Relaxed structures from a DFT study of interstitial H in amorphous In-Zn oxide (In:Zn = 2:1)

They can include metastable forms and reference structures, such as a clean host or a free molecule. Learned potentials proposed many of the starting structures, and made any amorphous part.

A periodic cell (HIn48O96Zn24, charge +1), relaxed in r2SCAN:
169
Lattice="13.0828 0 0 0 13.0828 0 0 0 13.0828" pbc="T T T"
In 8.301 7.718 0.019
Zn 9.675 3.729 0.186
O 5.01 11.414 0.212
O 6.048 7.999 0.424
O 10.536 1.939 0.471
O 0.399 3.014 0.608
O 0.05 7.883 0.57
O 5.416 1.185 0.666
O 3.199 8.906 0.784
O 11.02 5.007 0.936
O 8.06 12.966 0.861
O 3.199 3.091 1.032
O 8.141 9.686 0.955
O 0.395 11.069 1.017
O 2.321 0.134 1.071
O 8.086 2.99 1.2
O 10.317 7.839 1.172
In 6.109 10.01 1.166
O 10.686 10.78 1.165
O 5.307 5.363 1.302
Zn 4.227 12.837 1.439
Zn 1.642 1.817 1.583
O 7.983 6.319 1.661
H 3.804 2.987 1.79
O 1.152 5.416 1.858
In 6.98 1.184 2.091
In 3.273 5.389 2.072
In 12.64 4.095 2.248
In 7.021 4.412 2.189
Zn 1.776 11.79 2.295
Zn 10.14 1.637 2.352
Zn 0.236 7.216 2.386
In 5.898 7.206 2.408
In 10.024 6.197 2.496
In 9.693 9.442 2.475
In 12.013 11.533 2.48
O 3.47 10.979 2.637
In 2.983 8.938 2.924
O 3.904 7.089 3.149
O 6.051 9.249 3.116
O 5.2 0.053 3.215
O 11.173 3.062 3.152
O 11.125 0.134 3.316
O 0.925 2.23 3.371
O 12.055 6.026 3.423
O 6.23 2.771 3.514
O 1.015 8.586 3.464
O 8.598 1.154 3.625
O 3.558 3.984 3.593
O 8.643 10.858 3.675
O 0.522 11.977 3.797
O 9.05 4.847 3.864
O 6.324 5.694 3.856
O 11.37 9.911 3.888
O 9.206 7.869 3.966
In 4.551 11.373 4.344
In 12.854 0.831 4.462
Zn 4.709 1.421 4.461
Zn 0.202 9.975 4.501
Zn 2.161 3.11 4.617
In 9.527 12.487 4.558
In 7.363 9.684 4.799
In 7.987 6.361 4.866
In 10.415 3.663 4.957
In 4.946 4.558 4.973
O 3.612 9.395 4.98
In 7.52 2.212 5.14
In 12.941 6.084 5.327
Zn 10.483 8.819 5.3
O 11.513 1.964 5.667
O 6.069 11.025 5.687
O 3.203 12.063 5.742
O 3.497 2.164 5.804
O 1.13 4.274 5.766
O 6.644 7.884 5.751
O 5.995 1.129 5.981
In 4.506 7.822 6.002
O 6.397 3.846 6.277
O 11.582 4.748 6.307
O 4.036 5.852 6.312
O 11.6 7.633 6.32
O 10.932 12.214 6.298
O 8.438 12.925 6.348
O 0.651 0.769 6.445
O 9.056 2.831 6.399
O 8.912 9.522 6.388
O 0.534 10.316 6.362
O 1.273 7.03 6.451
O 8.644 6.048 6.77
In 2.64 10.287 6.761
In 2.663 0.493 7.011
In 12.9 3.006 6.956
Zn 12.757 12.024 7.013
In 6.366 12.501 7.116
In 10.187 1.067 7.202
Zn 0.107 8.466 7.171
In 2.249 5.416 7.423
In 5.246 2.435 7.593
In 7.991 7.985 7.558
In 9.329 11.263 7.63
In 10.787 6.145 7.742
O 3.704 8.746 7.674
In 7.991 4.245 7.778
O 4.629 0.392 8.124
O 11.634 2.034 8.437
O 2.477 11.557 8.445
O 3.927 3.781 8.54
O 1.024 3.871 8.484
O 7.336 11.444 8.628
O 7.057 2.561 8.676
O 9.898 4.474 8.79
O 6.421 8.363 8.791
O 0.815 8.968 8.843
O 12.488 6.176 8.944
O 9.457 7.297 8.911
O 9.727 12.984 8.91
O 12.694 12.213 8.98
O 2.016 1.082 9.087
O 10.315 10.144 9.059
Zn 2.409 2.892 9.445
O 2.62 6.303 9.366
O 7.316 5.205 9.67
In 3.746 8.199 9.662
In 13.054 1.101 9.751
In 1.041 10.751 9.818
Zn 10.583 3.056 9.92
Zn 12.907 4.582 9.928
In 3.535 12.746 9.866
In 6.7 10.034 10.146
Zn 6.805 6.998 10.179
In 0.626 7.386 10.179
Zn 8.271 12.9 10.212
In 4.122 4.965 10.294
Zn 9.18 5.467 10.374
In 10.023 8.528 10.442
In 11.054 11.631 10.357
O 4.647 9.943 10.518
In 7.206 3.156 10.688
O 12.296 2.984 10.81
O 4.96 6.798 10.849
O 7.811 8.425 11.132
O 4.617 0.696 11.208
O 11.988 8.111 11.238
O 2.208 8.58 11.191
O 2.736 3.533 11.284
O 9.227 3.589 11.333
O 2.376 11.642 11.317
O 7.511 1.224 11.368
O 12.792 10.94 11.401
O 5.465 3.874 11.54
O 7.329 11.521 11.468
O 0.242 5.676 11.608
O 9.909 12.786 11.636
O 0.115 0.646 11.744
O 9.674 6.607 11.816
O 10.209 10.018 11.839
Zn 6.166 12.987 12.249
In 3.525 10.188 12.271
In 4.308 2.365 12.383
Zn 8.997 1.154 12.648
Zn 12.181 2.014 12.57
Zn 0.937 12.268 12.598
In 1.532 4.511 12.74
In 11.629 6.578 12.687
Zn 4.891 6.549 12.789
In 12.092 9.669 12.891
In 8.984 11.335 12.918
O 2.975 6.044 13.048
Zn 1.916 7.729 12.988

A periodic cell (HIn48O96Zn24, charge +1), relaxed in HSE06:
169
Lattice="13.0828 0 0 0 13.0828 0 0 0 13.0828" pbc="T T T"
In 8.298 7.71 0.027
Zn 9.668 3.726 0.179
O 5.015 11.39 0.244
O 6.05 7.98 0.435
O 10.542 1.943 0.456
O 0.42 3.033 0.605
O 0.024 7.893 0.576
O 5.428 1.187 0.657
O 3.175 8.939 0.791
O 8.063 12.966 0.843
O 11.017 5.02 0.937
O 8.135 9.683 0.948
O 3.228 3.083 1.029
O 0.359 11.091 1.007
O 2.326 0.133 1.081
O 8.089 3.002 1.213
O 10.291 7.832 1.183
In 6.11 9.981 1.172
O 10.672 10.775 1.171
O 5.309 5.344 1.31
Zn 4.235 12.841 1.441
Zn 1.663 1.828 1.595
O 7.981 6.304 1.662
H 3.858 2.98 1.757
O 1.16 5.412 1.874
In 6.999 1.191 2.069
In 3.276 5.377 2.081
In 12.633 4.119 2.223
In 7.01 4.408 2.187
Zn 1.766 11.776 2.276
Zn 10.163 1.644 2.35
Zn 0.244 7.23 2.394
In 5.909 7.188 2.409
In 10.021 6.199 2.498
In 9.685 9.441 2.471
In 11.995 11.531 2.481
O 3.446 10.959 2.685
In 3.01 8.927 2.955
O 3.916 7.084 3.104
O 6.084 9.217 3.109
O 5.179 0.051 3.22
O 11.2 3.073 3.153
O 11.126 0.13 3.325
O 0.95 2.206 3.386
O 12.06 6.034 3.425
O 6.254 2.749 3.488
O 1.043 8.595 3.462
O 8.6 1.15 3.619
O 3.587 4.009 3.626
O 8.661 10.846 3.694
O 0.506 11.978 3.781
O 9.086 4.869 3.885
O 6.349 5.694 3.865
O 11.38 9.899 3.869
O 9.206 7.871 3.961
Zn 4.737 1.464 4.443
In 4.528 11.399 4.361
In 12.863 0.829 4.457
Zn 0.215 9.987 4.489
Zn 2.169 3.12 4.623
In 9.52 12.493 4.554
In 7.358 9.696 4.8
In 8.006 6.373 4.866
In 10.428 3.657 4.953
In 4.941 4.638 5.005
O 3.642 9.381 5.025
In 7.519 2.217 5.123
In 12.916 6.076 5.331
Zn 10.481 8.824 5.289
O 11.529 1.968 5.662
O 6.068 11.043 5.668
O 3.496 2.148 5.801
O 1.123 4.279 5.769
O 6.667 7.899 5.763
O 3.202 12.049 5.779
O 6.011 1.137 5.982
In 4.564 7.875 6.106
O 6.384 3.85 6.262
O 11.576 4.744 6.309
O 4.031 5.91 6.337
O 11.581 7.623 6.324
O 10.924 12.221 6.296
O 8.439 12.911 6.338
O 0.657 0.757 6.432
O 9.054 2.824 6.373
O 8.914 9.537 6.388
O 0.547 10.307 6.363
O 1.236 7.019 6.45
O 8.635 6.054 6.772
In 2.639 10.289 6.783
In 2.665 0.51 6.994
In 12.901 3.013 6.95
Zn 12.757 12.023 7.009
In 6.362 12.504 7.104
In 10.196 1.064 7.185
Zn 0.097 8.466 7.171
In 2.227 5.444 7.418
In 5.256 2.431 7.579
In 8.039 7.996 7.556
In 9.314 11.28 7.629
O 3.691 8.768 7.737
In 7.991 4.251 7.765
In 10.796 6.139 7.752
O 4.618 0.401 8.116
O 11.644 2.028 8.416
O 3.949 3.754 8.54
O 1.027 3.881 8.466
O 2.472 11.55 8.469
O 7.312 11.46 8.625
O 7.058 2.583 8.658
O 9.892 4.475 8.775
O 6.469 8.38 8.769
O 9.483 7.301 8.912
O 0.763 8.973 8.863
O 9.721 12.998 8.888
O 12.483 6.175 8.96
O 12.68 12.206 8.984
O 1.995 1.093 9.073
O 10.245 10.157 9.082
Zn 2.407 2.903 9.43
O 2.633 6.278 9.356
In 13.039 1.092 9.738
O 7.32 5.209 9.655
In 3.705 8.166 9.708
In 1.033 10.751 9.818
Zn 10.582 3.06 9.902
Zn 12.936 4.584 9.935
In 3.497 12.78 9.857
In 6.695 10.025 10.142
Zn 6.79 7.005 10.159
In 0.58 7.401 10.195
Zn 8.261 12.885 10.196
In 4.139 4.941 10.268
Zn 9.171 5.466 10.371
In 11.048 11.614 10.352
In 9.998 8.528 10.458
O 4.668 9.849 10.576
In 7.216 3.15 10.665
O 12.293 2.979 10.785
O 4.955 6.762 10.844
O 7.807 8.416 11.138
O 4.584 0.673 11.223
O 2.173 8.547 11.193
O 7.515 1.223 11.346
O 2.744 3.544 11.281
O 9.219 3.588 11.321
O 11.957 8.108 11.253
O 2.381 11.62 11.31
O 12.78 10.926 11.388
O 5.471 3.841 11.508
O 7.318 11.507 11.459
O 0.235 5.681 11.625
O 9.895 12.756 11.614
O 0.102 0.641 11.722
O 9.664 6.602 11.827
O 10.207 10.01 11.851
Zn 6.173 12.988 12.245
In 3.535 10.195 12.283
In 4.318 2.359 12.37
Zn 9.012 1.134 12.627
Zn 12.203 2.033 12.559
Zn 0.932 12.268 12.582
In 1.546 4.527 12.734
In 11.614 6.588 12.696
Zn 4.885 6.539 12.793
In 12.083 9.68 12.891
In 8.971 11.323 12.907
Zn 1.909 7.741 13.009
O 2.971 6.047 13.076

A periodic cell (HIn48O96Zn24, charge -1), relaxed in r2SCAN:
169
Lattice="13.0828 0 0 0 13.0828 0 0 0 13.0828" pbc="T T T"
Zn 9.707 3.726 0.162
O 5.039 11.333 0.318
O 10.506 1.918 0.436
O 0.193 7.822 0.541
O 5.406 1.138 0.645
O 0.324 2.926 0.602
O 3.291 8.863 0.809
O 3.035 3.18 0.858
O 11.065 4.999 0.904
O 8.086 12.973 0.918
O 8.054 9.563 0.97
O 0.33 11.059 1.033
O 2.291 0.109 1.063
O 10.438 7.878 1.137
O 8.139 2.981 1.214
O 10.605 10.796 1.203
O 5.42 5.155 1.374
In 5.965 9.803 1.383
Zn 4.21 12.788 1.466
Zn 1.742 1.862 1.585
O 8.145 6.3 1.673
O 1.205 5.323 1.854
In 3.342 5.041 2.013
In 6.939 1.191 2.092
In 5.744 7.139 2.142
In 12.662 4.037 2.235
Zn 10.078 1.657 2.32
In 7.223 4.428 2.344
Zn 0.374 7.124 2.34
Zn 1.734 11.769 2.304
In 10.124 6.21 2.485
In 9.656 9.427 2.487
In 11.956 11.546 2.492
O 3.349 10.914 2.708
O 3.806 6.894 3.034
In 2.995 8.837 2.983
O 11.111 3.096 3.116
O 5.099 0.136 3.234
O 11.121 0.182 3.306
O 0.929 2.25 3.379
O 12.099 5.991 3.388
O 5.937 10.004 3.425
O 6.308 2.784 3.501
O 1.01 8.501 3.508
O 8.589 1.153 3.645
O 3.659 3.828 3.72
O 6.337 5.857 3.818
O 8.734 10.847 3.787
O 0.476 11.981 3.8
O 9.005 4.864 3.869
O 9.363 7.844 3.948
O 11.396 9.917 3.881
In 4.574 11.393 4.348
Zn 4.65 1.627 4.373
In 12.855 0.837 4.451
Zn 0.219 9.957 4.472
In 9.551 12.542 4.579
Zn 2.149 3.094 4.674
In 8.011 6.497 4.813
In 10.378 3.674 4.935
In 4.957 4.792 4.956
O 3.583 9.312 5.027
In 7.321 9.926 4.984
In 7.493 2.193 5.157
In 12.929 6.142 5.29
Zn 10.486 8.895 5.313
O 11.493 1.986 5.641
O 1.12 4.323 5.742
O 3.11 12.024 5.691
O 6.712 7.995 5.779
O 5.932 1.15 5.949
O 3.426 2.124 5.888
O 5.912 11.046 5.988
O 6.357 3.899 6.226
In 4.629 7.946 6.163
O 11.569 4.775 6.256
O 11.575 7.656 6.321
O 10.911 12.248 6.32
O 0.611 0.758 6.442
O 9.03 2.848 6.395
O 4.057 5.98 6.364
O 0.498 10.316 6.353
O 8.411 12.959 6.37
O 1.227 7.06 6.463
O 8.936 9.572 6.457
O 8.635 6.083 6.73
In 2.608 10.275 6.746
In 12.87 3.042 6.918
In 2.632 0.435 6.997
Zn 12.742 12.024 7.016
In 10.167 1.109 7.21
Zn 0.063 8.491 7.187
In 6.35 12.608 7.224
In 2.225 5.446 7.378
In 5.146 2.486 7.486
In 8.015 7.992 7.602
In 7.938 4.272 7.731
In 10.784 6.137 7.721
In 9.341 11.319 7.692
O 3.697 8.821 7.761
O 4.587 0.439 8.15
O 11.627 2.073 8.407
O 3.83 3.849 8.411
O 0.971 3.891 8.442
O 2.466 11.553 8.449
O 6.948 2.577 8.618
O 9.87 4.461 8.736
O 7.37 11.527 8.717
O 6.435 8.354 8.826
O 9.498 7.309 8.911
O 0.783 8.982 8.85
O 9.74 13.058 8.939
O 12.434 6.176 8.988
O 12.674 12.195 8.989
O 1.961 1.049 9.064
O 10.333 10.193 9.11
Zn 2.366 2.86 9.316
O 2.517 6.349 9.312
O 7.317 5.198 9.592
In 13.006 1.101 9.717
In 3.765 8.221 9.717
In 1.037 10.748 9.838
Zn 10.554 3.094 9.917
Zn 12.915 4.573 9.937
In 3.505 12.762 9.876
In 3.964 4.98 10.185
In 0.663 7.374 10.17
In 6.729 10.042 10.174
Zn 8.254 12.906 10.237
Zn 9.169 5.502 10.32
Zn 6.801 6.98 10.308
In 10.102 8.536 10.445
In 11.079 11.645 10.451
In 7.151 3.178 10.627
O 4.682 9.956 10.577
O 12.261 2.965 10.799
O 4.884 6.748 10.756
O 2.696 3.489 11.123
O 7.894 8.511 11.13
O 4.578 0.712 11.225
O 2.235 8.575 11.212
O 9.174 3.644 11.318
O 12.07 8.13 11.252
O 2.379 11.639 11.337
O 7.475 1.263 11.358
O 12.81 10.898 11.438
O 5.379 3.912 11.53
O 7.287 11.551 11.511
O 0.334 5.617 11.599
O 13.073 0.552 11.691
O 9.843 6.611 11.724
O 9.833 12.745 11.662
O 10.232 9.996 11.899
O 7.027 6.209 12.305
In 3.544 10.202 12.322
Zn 6.112 12.966 12.265
In 4.237 2.359 12.437
Zn 12.151 1.962 12.556
H 7.473 5.391 12.559
Zn 5.1 5.722 12.59
Zn 0.926 12.264 12.613
Zn 8.937 1.14 12.666
In 1.587 4.366 12.734
In 11.758 6.538 12.66
In 12.112 9.614 12.947
O 3.116 5.883 12.979
Zn 2.123 7.589 12.973
In 8.901 11.277 12.953
In 8.491 7.662 13.055

A periodic cell (HIn48O96Zn24, charge -1), relaxed in HSE06:
169
Lattice="13.0828 0 0 0 13.0828 0 0 0 13.0828" pbc="T T T"
Zn 9.695 3.726 0.167
O 5.046 11.309 0.346
O 10.508 1.923 0.429
O 0.158 7.83 0.543
O 5.418 1.146 0.645
O 0.333 2.946 0.597
O 3.044 3.189 0.845
O 3.239 8.891 0.806
O 11.065 5.012 0.904
O 8.08 12.973 0.898
O 8.058 9.565 0.967
O 0.301 11.08 1.022
O 2.303 0.112 1.07
O 8.134 2.991 1.234
O 10.41 7.873 1.155
O 10.594 10.795 1.214
O 5.414 5.166 1.38
In 5.988 9.799 1.407
Zn 4.224 12.791 1.466
Zn 1.749 1.871 1.584
O 8.16 6.261 1.653
O 1.199 5.325 1.864
In 3.334 5.055 2.017
In 6.957 1.203 2.078
In 5.73 7.14 2.141
In 12.649 4.059 2.207
Zn 10.103 1.658 2.325
In 7.21 4.435 2.344
Zn 0.363 7.138 2.345
Zn 1.728 11.765 2.285
In 10.114 6.209 2.487
In 9.654 9.425 2.488
In 11.944 11.539 2.496
O 3.328 10.904 2.746
O 3.802 6.908 3.013
In 3.001 8.84 2.993
O 11.133 3.106 3.121
O 5.107 0.125 3.237
O 11.122 0.172 3.319
O 0.948 2.224 3.385
O 12.091 5.999 3.394
O 5.961 10.04 3.433
O 6.32 2.776 3.498
O 1.025 8.515 3.496
O 8.59 1.146 3.645
O 3.657 3.882 3.734
O 6.344 5.863 3.82
O 8.757 10.828 3.816
O 0.465 11.984 3.783
O 9.018 4.873 3.884
O 9.346 7.843 3.945
O 11.404 9.907 3.874
In 4.58 11.39 4.347
In 12.863 0.835 4.446
Zn 4.678 1.605 4.387
Zn 0.229 9.967 4.466
In 9.546 12.539 4.58
Zn 2.158 3.101 4.668
In 8.012 6.498 4.819
In 10.384 3.67 4.932
In 4.963 4.813 4.966
In 7.323 9.93 4.997
In 7.499 2.197 5.147
O 3.6 9.298 5.051
In 12.902 6.124 5.295
Zn 10.479 8.89 5.306
O 11.509 1.991 5.637
O 1.108 4.311 5.745
O 3.15 12.019 5.721
O 6.714 8.001 5.785
O 3.44 2.111 5.871
O 5.961 1.158 5.971
O 5.922 11.056 5.984
O 6.353 3.901 6.223
In 4.643 7.955 6.198
O 11.556 4.771 6.26
O 11.567 7.646 6.322
O 10.909 12.251 6.321
O 0.624 0.736 6.423
O 9.032 2.838 6.379
O 4.051 5.995 6.362
O 1.203 7.035 6.448
O 0.531 10.31 6.351
O 8.416 12.938 6.365
O 8.934 9.577 6.469
O 8.618 6.087 6.735
In 2.633 10.283 6.757
In 12.863 3.048 6.916
In 2.638 0.444 6.982
Zn 12.748 12.018 7.012
In 10.179 1.1 7.193
Zn 0.076 8.487 7.171
In 6.343 12.602 7.224
In 2.213 5.453 7.365
In 5.161 2.486 7.486
In 8.039 7.995 7.602
In 7.941 4.279 7.73
In 10.791 6.137 7.731
In 9.329 11.332 7.695
O 3.698 8.821 7.786
O 4.581 0.449 8.151
O 11.637 2.058 8.389
O 3.84 3.827 8.406
O 0.972 3.891 8.425
O 2.472 11.548 8.466
O 6.945 2.611 8.621
O 9.868 4.462 8.727
O 7.352 11.538 8.721
O 6.478 8.366 8.825
O 9.52 7.319 8.906
O 0.744 8.982 8.859
O 9.731 13.072 8.918
O 12.431 6.164 8.997
O 12.668 12.184 8.993
O 1.944 1.054 9.052
O 10.28 10.207 9.132
Zn 2.359 2.865 9.308
O 2.509 6.328 9.295
O 7.33 5.205 9.595
In 12.993 1.086 9.708
In 3.739 8.197 9.733
In 1.04 10.739 9.833
Zn 10.547 3.09 9.901
Zn 12.941 4.566 9.944
In 3.472 12.797 9.874
In 3.964 4.963 10.157
In 0.638 7.374 10.165
In 6.735 10.035 10.18
Zn 8.252 12.9 10.227
Zn 9.173 5.5 10.324
Zn 6.792 6.987 10.306
In 11.081 11.625 10.449
In 10.087 8.538 10.457
In 7.157 3.187 10.625
O 4.711 9.865 10.627
O 4.871 6.714 10.722
O 12.251 2.953 10.774
O 2.697 3.505 11.115
O 7.907 8.516 11.137
O 4.547 0.703 11.244
O 2.211 8.544 11.194
O 7.481 1.272 11.341
O 9.168 3.642 11.315
O 12.053 8.123 11.252
O 2.394 11.612 11.329
O 12.812 10.89 11.422
O 5.379 3.9 11.52
O 7.287 11.544 11.51
O 0.326 5.615 11.614
O 9.833 12.723 11.643
O 0 0.557 11.678
O 9.836 6.613 11.736
O 10.245 9.993 11.91
O 6.998 6.244 12.319
In 3.568 10.2 12.331
Zn 6.127 12.979 12.264
In 4.247 2.362 12.439
Zn 12.165 1.975 12.545
H 7.441 5.434 12.583
Zn 5.081 5.711 12.583
Zn 0.931 12.262 12.595
Zn 8.952 1.122 12.651
In 1.6 4.376 12.732
In 11.749 6.545 12.659
In 12.116 9.623 12.938
In 8.903 11.27 12.945
O 3.105 5.89 12.997
Zn 2.105 7.602 12.971
In 8.49 7.662 13.064

A periodic cell (In48O96Zn24), relaxed in r2SCAN:
168
Lattice="13.0828 0 0 0 13.0828 0 0 0 13.0828" pbc="T T T"
Zn 9.648 3.781 0.114
O 10.459 1.939 0.431
O 4.959 11.567 0.384
O 5.032 8.663 0.529
O 0.176 7.865 0.637
O 5.423 1.291 0.679
O 0.25 2.93 0.678
O 7.948 12.969 0.737
O 8.073 9.609 0.824
O 2.979 3.128 0.882
O 10.963 5.055 0.913
O 0.39 11 1.043
O 10.359 7.873 1.086
O 10.626 10.83 1.141
O 2.225 0.063 1.197
O 8.072 3.173 1.151
O 5.351 5.336 1.335
In 6.162 10.233 1.356
Zn 4.163 13.073 1.441
Zn 1.669 1.849 1.667
O 7.868 6.619 1.789
In 7.098 1.396 1.929
O 1.168 5.356 1.906
In 3.32 5.024 1.956
In 5.653 7.336 2.194
Zn 10.192 1.641 2.323
In 12.601 4.12 2.252
In 7.096 4.577 2.282
Zn 1.83 11.596 2.336
Zn 0.282 7.122 2.398
In 9.624 9.451 2.396
In 10.014 6.278 2.466
In 11.999 11.548 2.451
O 3.212 10.395 2.845
O 3.694 6.927 2.905
O 11.105 3.114 3.121
O 6.091 9.246 3.179
O 11.157 0.159 3.306
O 4.746 13.079 3.302
O 6.276 2.751 3.406
O 11.999 6.01 3.42
O 8.615 1.17 3.54
O 0.941 2.221 3.462
O 8.587 10.908 3.582
In 2.829 8.534 3.732
O 3.642 3.93 3.751
O 8.961 4.892 3.773
O 6.229 5.895 3.83
O 11.323 9.969 3.843
O 0.504 11.901 3.811
O 9.317 7.904 3.929
O 0.789 8.256 3.908
Zn 4.641 1.604 4.36
In 4.361 11.295 4.382
In 12.879 0.791 4.502
In 9.515 12.512 4.502
Zn 0.08 10.007 4.583
Zn 2.156 3.129 4.706
In 7.963 6.487 4.764
In 7.343 9.795 4.818
In 10.384 3.744 4.912
In 4.874 4.912 5.047
In 7.483 2.232 5.062
In 12.967 6.269 5.291
Zn 10.492 8.859 5.274
O 3.788 9.245 5.402
O 11.528 2.037 5.632
O 5.997 11.102 5.654
O 1.168 4.404 5.778
O 6.785 7.978 5.787
O 3.015 11.91 5.806
O 5.939 1.178 5.888
O 3.425 2.119 5.914
O 6.327 3.912 6.182
O 11.606 4.817 6.219
O 9.022 2.864 6.31
O 8.949 9.614 6.346
O 10.93 12.273 6.263
O 8.424 12.979 6.276
O 11.57 7.692 6.352
O 0.617 0.728 6.474
O 4.068 6.127 6.481
O 0.448 10.301 6.456
O 1.198 7.108 6.62
O 8.684 6.057 6.652
In 4.934 8.012 6.779
In 12.875 3.104 6.917
In 2.534 10.203 6.939
In 2.638 0.424 7.031
In 10.19 1.134 7.149
Zn 12.731 12.059 7.063
In 6.35 12.585 7.062
Zn 13.077 8.516 7.328
In 5.144 2.493 7.477
In 2.239 5.497 7.452
In 8.127 8.001 7.539
In 9.347 11.324 7.598
In 7.935 4.268 7.68
In 10.772 6.096 7.7
O 3.555 8.801 8.034
O 4.622 0.393 8.118
O 11.643 2.07 8.409
O 3.833 3.907 8.442
O 0.959 3.918 8.478
O 7.334 11.444 8.523
O 2.466 11.57 8.547
O 6.94 2.582 8.596
O 6.358 8.288 8.569
O 9.849 4.458 8.721
O 9.543 7.335 8.848
O 9.688 13.053 8.857
O 12.37 6.172 9.039
O 0.809 9.028 8.987
O 10.387 10.192 8.998
O 12.693 12.252 9.022
O 2.01 1.048 9.085
Zn 2.389 2.866 9.276
O 7.301 5.208 9.486
O 2.43 6.367 9.471
In 13.056 1.147 9.763
Zn 10.556 3.091 9.875
In 3.567 12.745 9.924
Zn 12.887 4.573 9.974
In 3.683 8.209 9.954
In 6.73 10.065 10.036
In 1.072 10.825 9.951
In 0.593 7.346 10.171
Zn 8.236 12.975 10.157
In 3.9 4.985 10.294
Zn 6.81 6.971 10.281
Zn 9.091 5.489 10.383
In 10.129 8.556 10.386
In 11.068 11.656 10.35
O 4.729 9.993 10.535
In 7.137 3.265 10.602
O 12.245 2.972 10.83
O 4.899 6.732 10.755
O 7.919 8.581 10.907
O 2.642 3.444 11.13
O 4.605 0.745 11.254
O 7.479 1.323 11.301
O 9.199 3.613 11.274
O 12.127 8.205 11.302
O 7.294 11.601 11.385
O 5.356 3.926 11.523
O 12.801 11.055 11.471
O 2.502 11.57 11.451
O 9.896 6.707 11.629
O 2.356 8.647 11.584
O 9.887 12.809 11.585
O 0.296 5.662 11.678
O 0.225 0.686 11.76
O 10.271 10.058 11.793
O 7.241 6.136 12.093
Zn 6.181 13.06 12.27
In 4.21 2.406 12.42
In 3.806 10.103 12.4
Zn 8.978 1.189 12.534
Zn 5.429 5.785 12.546
Zn 12.135 1.934 12.577
In 1.517 4.275 12.73
In 11.696 6.602 12.697
Zn 1.047 12.302 12.663
In 8.941 11.314 12.818
O 3.031 5.809 12.937
Zn 1.894 7.321 12.921
In 8.37 7.616 12.935
In 12.138 9.7 12.907
